Relaxed surfaces of InAs3O9 (P-6c2)

Miller indices refer to the conventional cell with roughly a = 7.0 Å, c = 10.6 Å. A slab's termination, or an adsorbate's site, needn't be the most stable one. Unless it was free, the lattice is the bulk crystal's, which may come from another functional.

A (10-12) slab (18 As, 6 In and 54 O atoms), relaxed in r2SCAN with the first 26 atoms held:
78
Lattice="7.0457 0 0 0 16.016 0 0 0 27.3591" pbc="T T F"
O 1.747 4.385 12.286
O 1.776 12.393 12.286
As 4.104 1.73 12.697
As 6.464 9.739 12.697
O 2.451 1.3 13.063
O 2.651 7.116 13.081
O 1.072 9.308 13.063
O 0.872 15.124 13.081
In 3.523 5.168 13.179
In 0 13.176 13.179
O 4.427 3.234 13.264
O 6.142 11.242 13.264
O 5.094 0.641 13.623
O 5.474 8.649 13.623
As 1.707 0.102 14.081
O 5.299 5.923 14.095
As 1.816 8.11 14.081
O 5.27 13.931 14.095
As 5.812 7.343 14.733
As 4.757 15.351 14.733
O 0.499 7.234 14.826
O 3.024 15.242 14.826
O 2.619 4.772 15.073
O 0.904 12.78 15.073
O 0.872 0.929 15.223
O 2.651 8.937 15.223
O 0.853 5.833 7.32
O 2.67 13.841 7.32
O 3.054 0.317 8.603
As 0.395 6.647 8.619
O 0.469 8.325 8.603
As 3.128 14.655 8.619
O 4.749 3.648 8.855
O 5.82 11.656 8.855
O 5.762 6.262 9.142
O 4.807 14.27 9.142
In 3.419 2.149 9.433
In 0.104 10.158 9.433
O 1.759 3.35 9.638
O 1.764 11.358 9.638
As 5.212 4.832 9.953
As 5.356 12.84 9.953
O 1.265 6.129 10.105
O 2.258 14.137 10.105
As 1.231 4.499 10.739
As 2.292 12.507 10.739
O 6.557 4.182 10.842
O 4.012 12.19 10.842
O 4.031 5.253 11.014
O 6.537 13.261 11.014
O 4.369 1.398 11.088
O 6.2 9.406 11.088
O 5.296 7.827 16.2
O 5.273 15.836 16.2
O 4.64 3.945 16.697
As 3.116 4.758 16.665
O 5.928 11.953 16.697
As 0.407 12.766 16.665
In 0.109 0.323 17.156
In 3.414 8.331 17.156
O 3.094 6.272 17.355
O 0.429 14.28 17.355
O 2.032 3.733 17.511
O 1.491 11.741 17.511
O 6.451 2.189 17.656
O 4.118 10.197 17.656
O 1.94 0.934 17.87
O 1.583 8.942 17.87
As 5.322 3.265 18.247
As 5.246 11.273 18.247
O 4.018 2.21 18.75
As 2.271 2.367 18.689
O 6.55 10.218 18.75
As 1.252 10.375 18.689
O 5.7 4.476 19.223
O 4.869 12.484 19.223
O 1.542 2.72 20.073
O 1.981 10.728 20.073

A (11-20) slab (18 As, 6 In and 54 O atoms), relaxed in r2SCAN with the first 34 atoms held:
78
Lattice="10.3726 0 0 0 12.2034 0 0 0 24.8794" pbc="T T F"
O 7.779 5.771 10.488
As 7.779 0.377 10.624
O 1.188 2.053 10.693
O 3.999 2.053 10.693
As 2.593 6.478 10.732
O 6.374 8.154 10.664
O 9.185 8.154 10.664
O 2.593 11.873 10.868
As 2.593 1.384 11.206
O 7.779 11.008 11.368
O 1.188 9.664 11.536
O 3.999 9.664 11.536
O 1.188 6.588 11.568
O 3.999 6.588 11.568
O 7.779 1.526 11.94
As 2.593 10.443 11.858
In 0 8.136 12.44
In 5.186 8.136 12.44
O 2.593 1.526 12.939
As 7.779 10.443 13.021
O 6.374 6.588 13.312
O 9.185 6.588 13.312
O 6.374 9.664 13.344
O 9.185 9.664 13.344
O 2.593 11.008 13.512
As 7.779 1.384 13.674
O 7.779 11.873 14.011
As 7.779 6.478 14.147
O 6.374 2.053 14.187
O 9.185 2.053 14.187
O 1.188 8.154 14.216
O 3.999 8.154 14.216
As 2.593 0.377 14.255
O 2.593 5.771 14.391
O 1.136 8.25 7.225
O 4.05 8.25 7.225
O 2.593 5.857 7.324
As 2.593 12.079 7.346
As 2.593 7.705 7.651
O 1.212 0.632 7.938
O 3.974 0.632 7.938
O 1.219 3.581 7.945
O 3.967 3.581 7.945
O 7.779 5.875 7.889
As 2.593 4.465 8.264
O 7.779 7.261 8.351
In 0.116 2.117 8.932
In 5.07 2.117 8.932
O 6.418 3.711 9.189
O 9.141 3.711 9.189
As 7.779 4.638 9.182
O 2.593 7.625 9.479
O 6.386 0.602 9.765
O 9.173 0.602 9.765
O 2.593 4.881 9.976
As 7.779 7.477 10.14
As 2.593 7.477 14.739
O 7.779 4.881 14.904
O 1.2 0.602 15.115
O 3.986 0.602 15.115
O 7.779 7.625 15.401
O 1.232 3.711 15.691
O 3.955 3.711 15.691
As 2.593 4.638 15.697
In 5.302 2.117 15.947
In 10.257 2.117 15.947
O 2.593 7.261 16.529
As 7.779 4.465 16.615
O 6.398 0.632 16.941
O 9.161 0.632 16.941
O 6.405 3.581 16.934
O 9.154 3.581 16.934
O 2.593 5.875 16.99
As 7.779 7.705 17.228
As 7.779 12.079 17.534
O 7.779 5.857 17.556
O 6.323 8.25 17.655
O 9.236 8.25 17.655

A (10-10) slab (24 As, 8 In and 72 O atoms), relaxed in r2SCAN with the first 32 atoms held:
104
Lattice="7.0457 0 0 0 20.7451 0 0 0 26.5434" pbc="T T F"
O 6.142 1.188 11.928
O 6.142 3.999 11.928
O 0.904 6.374 11.928
O 0.904 9.185 11.928
O 6.142 11.56 11.928
O 6.142 14.371 11.928
O 0.904 16.746 11.928
O 0.904 19.558 11.928
As 6.464 2.593 12.707
As 0.582 7.779 12.707
As 6.464 12.966 12.707
As 0.582 18.152 12.707
O 1.072 2.593 13.272
O 5.973 7.779 13.272
O 1.072 12.966 13.272
O 5.973 18.152 13.272
O 5.474 2.593 14.137
O 1.571 7.779 14.137
O 5.474 12.966 14.137
O 1.571 18.152 14.137
As 1.816 2.593 14.844
As 5.23 7.779 14.844
As 1.816 12.966 14.844
As 5.23 18.152 14.844
O 2.651 1.188 14.954
O 2.651 3.999 14.954
O 4.395 6.374 14.954
O 4.395 9.185 14.954
O 2.651 11.56 14.954
O 2.651 14.371 14.954
O 4.395 16.746 14.954
O 4.395 19.558 14.954
O 4.065 2.243 7.777
O 2.98 8.13 7.777
O 2.789 2.854 8.121
O 4.257 7.519 8.121
O 3.458 12.932 8.413
O 3.587 18.185 8.413
O 5.804 4.236 8.927
O 1.242 6.136 8.927
O 6.431 1.54 8.998
As 5.251 2.686 9.048
As 1.795 7.686 9.048
O 0.615 8.833 8.998
O 6.063 11.864 9.047
O 0.982 19.254 9.047
O 5.612 14.605 9.092
O 1.433 16.513 9.092
As 4.998 13.088 9.316
As 2.047 18.03 9.316
As 2.43 2.457 9.841
As 4.616 7.916 9.841
As 2.455 12.732 9.882
As 4.591 18.386 9.882
O 1.87 11.198 10.006
O 5.175 19.92 10.006
O 1.973 0.912 10.18
O 5.073 9.461 10.18
O 1.369 13.901 10.239
O 5.677 17.217 10.239
In 0.057 0.003 10.358
O 4.098 2.575 10.379
In 0 5.186 10.387
O 2.948 7.798 10.379
In 6.989 10.369 10.358
In 0 15.559 10.363
O 1.509 3.652 10.468
O 5.537 6.72 10.468
O 3.968 12.927 10.782
O 3.078 18.191 10.782
As 5.821 2.622 15.846
As 1.225 7.751 15.846
As 5.84 13.208 15.829
As 1.205 17.91 15.829
O 0.507 2.643 15.991
O 6.538 7.73 15.991
O 0.47 12.812 15.975
O 6.576 18.306 15.975
O 5.549 14.735 16.322
O 1.497 16.383 16.322
In 3.589 0.089 16.498
O 5.386 1.191 16.519
O 5.318 4.019 16.528
In 3.523 5.186 16.544
O 1.728 6.354 16.528
O 1.659 9.181 16.519
In 3.457 10.284 16.498
In 3.523 15.559 16.527
O 4.972 12.063 16.701
O 2.073 19.054 16.701
O 2.503 1.349 17.807
O 4.542 9.023 17.807
O 3.015 14.022 17.824
O 4.03 17.096 17.824
O 2.621 4.034 18.077
O 4.424 6.339 18.077
O 2.876 11.362 18.186
O 4.17 19.756 18.186
As 3.838 12.707 18.434
As 3.208 18.411 18.434
As 2.138 2.622 18.817
As 4.908 7.751 18.817
O 4.933 12.829 19.594
O 2.113 18.289 19.594

A (10-11) slab (12 As, 4 In and 36 O atoms), relaxed in r2SCAN with the first 21 atoms held:
52
Lattice="7.0457 0 0 3.5228 12.0342 0 0 0 27.6119" pbc="T T F"
O 7.545 10.402 11.387
O 2.451 4.218 11.67
O 0.872 2.153 12.408
O 5.094 3.779 12.416
O 2.619 8.158 12.429
O 5.299 11.346 12.553
As 1.707 3.421 13.025
In 7.046 0.345 13.139
O 5.27 1.359 13.757
O 7.918 4.576 13.833
As 2.941 8.974 13.813
As 4.757 2.91 13.894
O 9.664 10.581 13.855
O 3.024 2.838 14.016
O 4.595 8.688 14.3
O 6.174 6.623 15.037
O 8.997 8.249 15.045
O 0.904 0.594 15.059
O 5.27 3.782 15.183
As 5.338 7.891 15.655
In 7.046 4.815 15.769
O 6.129 11.716 7.038
As 6.532 10.806 8.285
O 6.569 9.211 8.612
O 8.156 11.501 8.943
O 4.386 3.528 9.721
O 9.569 9.309 9.734
O 5.533 11.414 9.773
As 8.864 10.751 10.285
In 3.735 7.962 10.645
As 4.099 4.387 11.032
O 4.32 6.056 11.06
As 5.822 10.549 11.202
O 9.883 11.712 11.164
O 5.347 8.945 11.337
As 0.808 1.459 16.449
O 1.777 5.79 16.385
O 6.191 9.071 16.389
O 0.98 3.108 16.525
As 2.254 7.365 16.514
O 4.007 7.351 16.698
O 9.445 10.497 17.011
O 6.277 1.254 17.224
O 1.934 0.705 17.528
O 8.552 8.042 17.834
In 7.474 9.862 17.799
As 9.496 11.803 18.055
O 7.992 11.764 18.742
O 5.754 10.348 18.854
As 5.363 11.96 19.165
O 3.592 11.772 19.324
O 2.331 0.845 20.373
